Relaxed structures: Al0.25Ga0.75N/AlN on GaN(0001)

Each layer is strained to the substrate's lattice, and an alloy is one quasirandom cell.

A superlattice of the two layers (Al30Ga18N48), relaxed in r2SCAN:
96
Lattice="6.364 0 0 -3.182 5.5114 0 0 0 30.0342" pbc="T T T"
N 3.182 3.677 0.644
N 1.552 0.937 0.668
N 4.811 0.937 0.665
N -0.001 3.632 0.659
Al -0.001 1.839 1.276
Ga 3.183 1.836 1.264
Ga -1.588 4.59 1.276
Ga 1.588 4.591 1.272
N 3.183 1.838 3.216
N -0.003 1.877 3.189
N -1.559 4.571 3.245
N 1.557 4.574 3.236
Ga 1.586 0.923 3.822
Ga 4.776 0.919 3.83
Al 0.002 3.669 3.821
Ga 3.178 3.674 3.839
N 0.037 3.692 5.725
N 1.625 0.941 5.783
N 4.74 0.9 5.801
N 3.148 3.653 5.81
Ga 0 1.843 6.366
Al 3.185 1.837 6.372
Ga -1.583 4.59 6.363
Al 1.586 4.592 6.36
N 0 1.84 8.32
N 3.183 1.834 8.277
N -1.585 4.594 8.324
N 1.585 4.594 8.267
Ga 1.593 0.923 8.935
Ga 4.771 0.915 8.924
Ga 0.007 3.676 8.936
Ga 3.176 3.674 8.909
N 1.556 0.939 10.905
N 4.809 0.937 10.898
N 0.003 3.636 10.899
N 3.179 3.677 10.874
Al 0 1.841 11.496
Ga 3.183 1.837 11.491
Ga -1.588 4.592 11.497
Ga 1.588 4.593 11.503
N 3.183 1.839 13.446
N -0.001 1.88 13.407
N -1.556 4.574 13.465
N 1.556 4.575 13.468
Al 0 3.669 14.047
Ga 1.583 0.923 14.05
Ga 4.781 0.923 14.053
Ga 3.183 3.677 14.062
N 1.588 0.921 16.017
N 4.775 0.921 16.018
N 0 3.67 15.958
N 3.182 3.674 16.023
Al -1.585 4.59 16.548
Al 1.585 4.589 16.548
Al 0 1.843 16.555
Al 3.182 1.837 16.56
N 0 1.841 18.447
N 3.182 1.836 18.45
N -1.587 4.591 18.442
N 1.587 4.591 18.442
Al 1.59 0.918 19.001
Al 4.773 0.918 19.001
Al 0 3.675 19.007
Al 3.182 3.675 18.998
N 1.59 0.918 20.894
N 4.773 0.918 20.894
N 0 3.674 20.897
N 3.182 3.675 20.892
Al 3.182 1.837 21.448
Al 0 1.836 21.451
Al -1.592 4.592 21.451
Al 1.591 4.592 21.451
N 0 1.836 23.343
N 3.182 1.837 23.342
N -1.592 4.592 23.343
N 1.592 4.592 23.343
Al 1.591 0.918 23.899
Al 4.772 0.918 23.899
Al 0 3.674 23.898
Al 3.182 3.674 23.902
N 1.592 0.918 25.791
N 4.772 0.918 25.792
N 0 3.674 25.791
N 3.182 3.673 25.796
Al 0 1.836 26.345
Al -1.59 4.593 26.35
Al 1.589 4.593 26.35
Al 3.181 1.835 26.353
N 0 1.836 28.235
N 3.181 1.833 28.248
N -1.589 4.594 28.243
N 1.588 4.594 28.243
Al 1.586 0.919 28.803
Al 4.777 0.919 28.802
Al -0.001 3.67 28.798
Al 3.182 3.675 28.79

A superlattice of the two layers (Al31Ga17N48), relaxed in r2SCAN:
96
Lattice="6.364 0 0 -3.182 5.5114 0 0 0 30.0342" pbc="T T T"
N 3.183 1.838 0.639
N -0.003 1.876 0.668
N -1.559 4.571 0.669
N 1.557 4.573 0.66
Ga 1.593 0.919 1.271
Ga 4.769 0.916 1.278
Al 0.002 3.676 1.27
Ga 3.178 3.673 1.28
N 1.628 0.94 3.232
N 0.037 3.696 3.175
N 4.737 0.899 3.251
N 3.148 3.654 3.255
Ga 0 1.844 3.81
Al 3.185 1.838 3.824
Ga -1.584 4.59 3.816
Al 1.587 4.592 3.811
N 3.183 1.835 5.73
N 1.586 4.594 5.719
N 0 1.84 5.768
N -1.586 4.594 5.778
Ga 1.593 0.924 6.386
Ga 4.772 0.916 6.376
Ga 0.007 3.675 6.388
Ga 3.176 3.674 6.364
N 4.81 0.937 8.35
N 3.18 3.677 8.328
N 1.555 0.939 8.36
N 0.002 3.635 8.354
Ga 3.184 1.837 8.944
Al -0.001 1.84 8.954
Ga -1.589 4.591 8.952
Ga 1.589 4.594 8.954
N 3.184 1.839 10.898
N -0.003 1.878 10.869
N -1.559 4.572 10.925
N 1.558 4.575 10.919
Ga 1.586 0.923 11.504
Ga 4.777 0.92 11.512
Al 0.002 3.67 11.503
Ga 3.179 3.675 11.521
N 0.038 3.692 13.408
N 1.625 0.941 13.466
N 4.74 0.9 13.486
N 3.148 3.654 13.492
Ga -1.583 4.589 14.05
Al 1.588 4.591 14.045
Ga 0 1.844 14.056
Al 3.185 1.838 14.056
N 0.001 1.84 16.016
N 3.182 1.836 15.96
N -1.587 4.592 16.012
N 1.587 4.591 15.953
Al 1.597 0.921 16.543
Al 4.767 0.914 16.532
Al 0.006 3.678 16.549
Al 3.176 3.671 16.529
N 1.594 0.92 18.435
N 4.77 0.916 18.428
N 0.003 3.676 18.439
N 3.179 3.673 18.427
Al -0.001 1.836 18.987
Al 3.183 1.837 18.99
Al -1.592 4.592 18.987
Al 1.592 4.593 18.993
N -0.001 1.836 20.882
N 3.183 1.837 20.883
N -1.592 4.592 20.882
N 1.592 4.593 20.885
Al 1.591 0.918 21.439
Al 4.773 0.919 21.442
Al -0.001 3.674 21.439
Al 3.182 3.674 21.442
N 1.591 0.918 23.334
N 4.772 0.919 23.335
N -0.001 3.674 23.334
N 3.182 3.673 23.335
Al 0 1.837 23.892
Al 3.181 1.837 23.893
Al -1.591 4.593 23.892
Al 1.59 4.592 23.891
N 0 1.837 25.786
N 3.181 1.836 25.789
N -1.591 4.593 25.786
N 1.59 4.592 25.785
Al 1.589 0.917 26.347
Al 4.774 0.917 26.344
Al -0.001 3.674 26.343
Al 3.182 3.676 26.344
N 1.588 0.916 28.243
N 4.775 0.917 28.239
N -0.001 3.674 28.236
N 3.182 3.677 28.239
Al -0.002 1.839 28.803
Al 3.182 1.837 28.786
Al -1.59 4.59 28.802
Al 1.588 4.591 28.796
